Relaxed surfaces of GaIn4N5 (P21)

Miller indices refer to the conventional cell with roughly a = 9.2 Å, b = 5.6 Å, c = 6.0 Å, beta = 109.0°. A slab's termination, or an adsorbate's site, needn't be the most stable one. Unless it was free, the lattice is the bulk crystal's, which may come from another functional.

A (30-1) slab (8 Ga, 32 In and 40 N atoms), relaxed in r2SCAN+rVV10:
80
Lattice="5.5691 0 0 0 17.3308 0 0 0 24.6935" pbc="T T F"
N 2.186 3.504 7.2
N 2.178 0.024 7.254
N 1.935 13.814 7.283
In 0.158 3.471 7.469
N 2.161 7.076 7.5
N 2.159 10.235 7.461
In 0.15 17.281 7.498
In 0.126 10.359 7.644
In 0.126 7.026 7.691
Ga 0.17 13.829 7.69
In 2.762 15.54 8.133
In 2.755 12.115 8.184
N 4.907 15.451 8.22
N 4.908 1.72 8.336
In 2.762 1.774 8.263
In 2.756 5.217 8.278
N 4.9 12.23 8.262
N 4.898 5.192 8.357
Ga 2.73 8.666 8.367
N 4.705 8.701 8.551
N 1.94 8.638 10.231
N 2.141 12.148 10.318
In 0.002 15.594 10.334
N 2.143 15.635 10.257
In 5.564 1.82 10.439
N 2.157 1.891 10.413
N 2.148 5.065 10.422
Ga 5.554 8.659 10.385
In 5.566 12.108 10.382
In 5.559 5.176 10.454
In 2.755 10.34 11.25
In 2.757 0.037 11.328
N 4.914 0.009 11.348
In 2.751 6.943 11.272
N 4.92 7.059 11.28
N 4.921 10.263 11.268
In 2.758 13.907 11.344
Ga 2.752 3.482 11.366
N 4.911 13.863 11.381
N 4.728 3.498 11.513
N 1.944 3.455 13.18
Ga 5.537 3.471 13.327
N 2.129 6.944 13.345
N 2.127 10.421 13.313
In 5.543 10.377 13.35
In 5.535 0.01 13.422
In 5.541 6.915 13.365
In 5.539 13.944 13.444
N 2.137 14.021 13.425
N 2.136 17.225 13.414
In 2.775 1.776 14.24
N 4.933 1.888 14.272
In 2.78 5.133 14.254
N 4.941 5.061 14.281
In 2.781 12.176 14.312
Ga 2.769 15.624 14.309
N 4.928 8.649 14.436
In 2.786 8.689 14.36
N 4.925 12.135 14.376
N 4.724 15.646 14.463
N 1.92 15.582 16.142
N 2.113 1.761 16.337
Ga 5.515 15.618 16.327
In 5.54 1.736 16.416
N 2.123 5.232 16.357
In 5.546 5.179 16.431
N 2.115 12.053 16.432
N 2.122 8.833 16.474
In 5.54 12.169 16.509
In 5.547 8.743 16.561
Ga 2.954 10.455 17.003
In 2.911 13.925 17.049
In 2.911 17.258 17.002
In 2.943 3.482 17.225
In 2.935 7.002 17.196
N 4.943 14.049 17.233
N 4.946 17.208 17.193
N 4.962 6.929 17.439
N 4.72 10.469 17.41
N 4.97 3.449 17.493

A (10-1) slab (4 Ga, 16 In and 20 N atoms), relaxed in r2SCAN+rVV10:
40
Lattice="5.5691 0 0 0 9.1913 0 0 0 24.9803" pbc="T T F"
N 4.937 7.02 7.16
In 2.89 6.932 7.312
N 1.905 5.139 7.601
Ga 0.12 5.482 7.878
N 4.947 1.368 8.274
In 2.91 1.269 8.533
In 5.543 8.556 8.514
N 2.124 8.508 8.558
N 4.913 4.632 9.398
In 2.763 4.553 9.454
In 5.551 2.627 9.852
N 2.136 2.577 10.018
In 2.775 7.916 10.584
N 4.931 7.924 10.555
N 2.136 5.926 11.007
In 5.547 5.927 11.027
Ga 2.77 2.014 11.796
N 4.737 2.114 11.834
In 5.544 0.116 12.07
N 2.149 0.177 12.057
N 4.933 5.095 12.923
In 2.759 5.157 12.911
N 1.952 3.159 13.146
Ga 5.555 3.259 13.184
In 2.762 8.537 13.954
N 4.92 8.538 13.973
N 2.146 6.541 14.426
In 5.559 6.548 14.397
N 4.921 2.695 14.963
In 2.767 2.646 15.128
In 5.548 0.72 15.526
N 2.129 0.641 15.583
In 0.126 4.004 16.447
N 4.908 5.956 16.422
In 2.758 5.908 16.466
N 2.163 3.905 16.706
Ga 2.905 8.982 17.102
N 4.69 0.134 17.379
In 0.106 7.532 17.669
N 2.152 7.445 17.82

A (001) slab (4 Ga, 16 In and 20 N atoms), relaxed in r2SCAN+rVV10 with the first 16 atoms held:
40
Lattice="5.5691 0 0 0 9.1883 0 0 0 24.9333" pbc="T T F"
N 4.94 3.936 10.601
In 2.786 3.959 10.571
In 5.566 5.952 10.987
N 2.165 5.959 11.096
In 2.785 0.528 11.75
N 4.952 0.491 11.813
In 0.003 2.539 12.094
N 2.155 2.554 12.057
Ga 2.778 6.593 12.84
N 4.749 6.71 12.844
N 1.965 8.34 13.207
Ga 5.563 8.457 13.211
In 2.788 3.323 13.957
N 4.94 3.308 13.994
N 2.168 5.371 14.238
In 0 5.334 14.301
N 4.688 4.772 7.264
Ga 2.878 4.825 7.525
N 1.896 6.382 7.637
Ga 0.075 6.241 7.841
N 4.955 1.303 8.224
In 2.913 1.414 8.409
In 5.533 3.292 8.544
N 2.123 3.373 8.53
N 4.917 7.187 9.327
In 2.766 7.203 9.389
N 2.13 0.009 9.761
In 5.555 0 9.754
N 4.938 9.093 14.956
In 2.784 9.077 15.087
N 2.15 1.907 15.446
In 0.005 1.891 15.489
In 2.764 5.931 16.347
N 4.916 5.883 16.332
In 0.156 7.828 16.477
N 2.193 7.928 16.757
In 2.912 2.67 17.285
N 4.955 2.403 17.472
In 0.122 4.35 17.61
N 2.16 4.525 17.835

A (101) slab (6 Ga, 24 In and 30 N atoms), relaxed in r2SCAN+rVV10:
60
Lattice="5.5691 0 0 0 12.5017 0 0 0 26.8921" pbc="T T F"
N 2.171 9.156 7.118
In 0.137 9 7.413
N 4.932 7.113 7.79
In 2.891 7.38 7.926
N 2.156 0.109 8.322
In 0.113 0.033 8.427
In 2.766 10.621 8.563
N 4.917 10.572 8.636
N 1.91 3.143 9.208
Ga 2.725 1.459 9.532
Ga 0.107 3.178 9.454
N 4.701 1.549 9.552
N 2.138 6.622 9.761
In 5.563 6.602 9.752
N 4.906 4.645 10.346
In 2.757 4.667 10.355
N 2.154 9.967 10.591
In 0 9.958 10.661
In 2.772 8.03 11.268
N 4.945 8.004 11.332
N 2.159 0.981 11.408
In 5.567 0.954 11.537
In 2.762 11.502 11.952
N 4.92 11.488 12.009
In 5.563 4.389 12.414
N 2.155 4.438 12.461
In 2.764 2.418 12.89
N 4.922 2.411 12.948
N 1.948 7.478 13.196
Ga 5.547 7.599 13.158
Ga 2.762 5.775 13.734
N 4.732 5.896 13.696
N 2.138 10.963 13.944
In 5.548 10.955 14.002
N 4.939 8.935 14.431
In 2.778 8.985 14.478
N 2.135 1.885 14.883
In 5.547 1.872 14.941
In 2.783 12.419 15.355
N 4.944 12.393 15.484
In 5.557 5.344 15.624
N 2.16 5.37 15.56
In 2.785 3.416 16.231
N 4.938 3.407 16.301
N 2.122 8.728 16.546
In 5.542 8.706 16.537
In 2.778 6.772 17.14
N 4.923 6.752 17.131
N 1.916 11.825 17.34
Ga 2.892 10.195 17.438
Ga 5.509 11.914 17.36
N 4.695 10.231 17.684
N 2.133 2.801 18.256
In 5.551 2.752 18.329
In 2.898 0.839 18.465
N 4.941 0.763 18.57
In 0.107 5.994 18.966
N 2.147 6.261 19.102
In 2.922 4.374 19.479
N 4.955 4.218 19.775

A (20-1) slab (6 Ga, 24 In and 30 N atoms), relaxed in r2SCAN+rVV10:
60
Lattice="5.5691 0 0 0 12.5083 0 0 0 26.6263" pbc="T T F"
N 2.154 7.817 7.086
In 0.112 7.874 7.364
N 4.926 9.771 7.754
In 2.871 9.583 7.914
N 1.937 4.333 7.997
Ga 0.163 4.451 8.372
In 2.76 6.221 8.369
N 4.915 6.164 8.465
N 2.166 0.859 8.999
In 0.122 1.031 9.157
In 2.757 2.875 9.262
N 4.91 3.012 9.307
In 5.552 10.261 9.731
N 2.144 10.318 9.792
Ga 2.749 12.104 10.296
N 2.147 6.79 10.427
N 4.722 12.138 10.434
In 5.566 6.776 10.5
In 2.764 8.711 11.119
N 4.92 8.712 11.097
N 2.147 3.398 11.337
In 5.565 3.384 11.409
N 4.918 5.341 11.949
In 2.757 5.365 11.905
N 1.947 12.462 12.078
Ga 5.552 0.008 12.199
N 4.934 1.791 12.714
In 2.761 1.865 12.683
In 5.545 9.167 13.095
N 2.139 9.068 13.151
In 2.761 11.099 13.532
N 4.924 11.198 13.475
In 5.546 5.893 13.943
N 2.15 5.967 13.913
Ga 2.767 7.749 14.427
N 4.732 7.804 14.549
N 2.133 2.417 14.677
In 5.542 2.393 14.721
In 2.781 4.374 15.217
N 4.931 4.36 15.289
N 2.135 11.554 15.529
In 5.549 11.555 15.507
In 2.781 0.982 16.126
N 4.932 0.967 16.199
N 1.938 8.128 16.192
Ga 5.534 8.163 16.33
N 4.928 9.948 16.834
In 2.768 10.005 16.896
N 2.125 4.746 17.319
In 5.542 4.883 17.365
In 2.907 6.727 17.469
N 4.951 6.899 17.628
N 2.131 1.594 18.162
In 5.545 1.537 18.257
Ga 2.948 3.307 18.255
N 4.721 3.425 18.629
In 0.086 10.683 18.712
N 2.142 10.495 18.873
In 2.897 12.393 19.262
N 4.939 12.449 19.54

A (103) slab (12 Ga, 48 In and 60 N atoms), relaxed in r2SCAN+rVV10:
120
Lattice="5.5691 0 0 0 30.0584 0 0 0 23.2769" pbc="T T F"
N 2.157 12.772 7.081
N 4.933 23.099 7.152
N 2.159 25.263 7.173
N 2.157 1.068 7.269
N 4.942 4.992 7.298
N 4.683 17.182 7.282
N 4.943 28.97 7.269
N 4.921 10.649 7.41
In 0.119 12.581 7.362
N 1.892 18.825 7.367
In 2.892 23.316 7.356
In 0.116 25.026 7.389
In 0.119 0.841 7.533
In 2.898 5.198 7.541
N 2.135 7.134 7.52
In 2.863 10.846 7.494
In 2.903 29.199 7.528
In 0.077 6.94 7.603
Ga 2.87 17.27 7.556
Ga 0.07 18.736 7.584
N 4.928 13.935 8.839
In 2.778 13.954 8.75
N 2.146 16.012 8.806
In 5.553 15.973 8.8
In 2.758 20.013 8.894
N 4.915 19.965 8.851
N 2.135 22.048 8.89
In 5.554 22.011 8.872
In 2.769 26.117 9.038
In 2.768 1.939 9.126
N 2.132 3.974 9.11
In 5.554 3.961 9.072
Ga 2.742 8.004 9.126
N 4.71 8.095 9.149
N 1.924 9.773 9.1
Ga 5.525 9.863 9.06
N 4.917 26.08 9.077
In 5.551 28.119 9.139
N 4.931 1.908 9.25
N 2.143 28.161 9.266
N 4.923 10.871 10.637
N 2.141 12.967 10.59
N 4.932 16.976 10.648
In 5.553 12.934 10.663
In 2.769 17.009 10.679
In 5.549 19.045 10.738
N 2.143 7.106 10.782
In 2.756 10.916 10.751
N 2.154 19.086 10.801
In 2.771 22.919 10.769
N 4.941 22.874 10.807
In 5.555 24.946 10.804
N 2.14 24.971 10.765
N 1.952 0.851 10.859
Ga 5.546 0.961 10.875
In 2.768 5.043 10.877
N 4.921 5.02 10.86
In 5.546 7.065 10.88
Ga 2.764 29.119 10.879
N 4.736 29.227 10.851
In 2.761 13.911 12.397
In 5.553 15.934 12.4
N 2.137 15.956 12.417
Ga 2.762 20.015 12.402
N 4.737 20.125 12.418
N 1.952 21.807 12.426
Ga 5.549 21.916 12.398
In 2.765 1.931 12.539
N 4.939 1.89 12.476
In 5.541 10.06 12.526
N 4.928 13.871 12.495
In 2.771 26.089 12.473
N 4.925 26.063 12.512
In 5.556 28.115 12.508
N 2.157 28.161 12.47
N 2.147 4 12.629
In 5.554 3.967 12.598
In 2.769 8.042 12.614
N 2.138 10.105 12.64
N 4.925 8.009 12.687
N 2.146 19.068 14.027
N 4.927 22.873 14.011
N 1.925 12.882 14.127
In 2.766 22.915 14.138
Ga 2.74 11.113 14.217
N 4.708 11.204 14.177
Ga 5.527 12.973 14.151
In 2.77 17.016 14.204
N 4.917 17.002 14.167
In 5.553 19.037 14.151
In 5.554 24.917 14.239
N 2.133 24.955 14.2
N 2.131 1.011 14.425
In 5.543 0.963 14.383
N 2.143 7.042 14.438
In 2.77 29.024 14.405
N 4.919 28.987 14.387
In 2.768 5.003 14.476
N 4.931 4.964 14.471
In 5.562 7.022 14.526
Ga 2.855 2.24 15.693
Ga 0.085 3.706 15.721
In 2.862 14.036 15.674
In 0.113 15.778 15.736
In 2.903 20.136 15.744
In 0.119 21.835 15.749
In 0.079 10.13 15.782
N 4.919 13.843 15.757
N 4.677 2.151 15.91
In 2.904 8.395 15.915
N 2.136 10.327 15.867
In 2.901 26.009 15.888
In 0.108 27.718 15.921
N 1.899 3.794 15.995
N 2.158 15.984 15.979
N 4.942 19.908 16.008
N 2.158 22.064 16.008
N 4.944 25.772 16.104
N 2.149 27.935 16.125
N 4.942 8.204 16.196
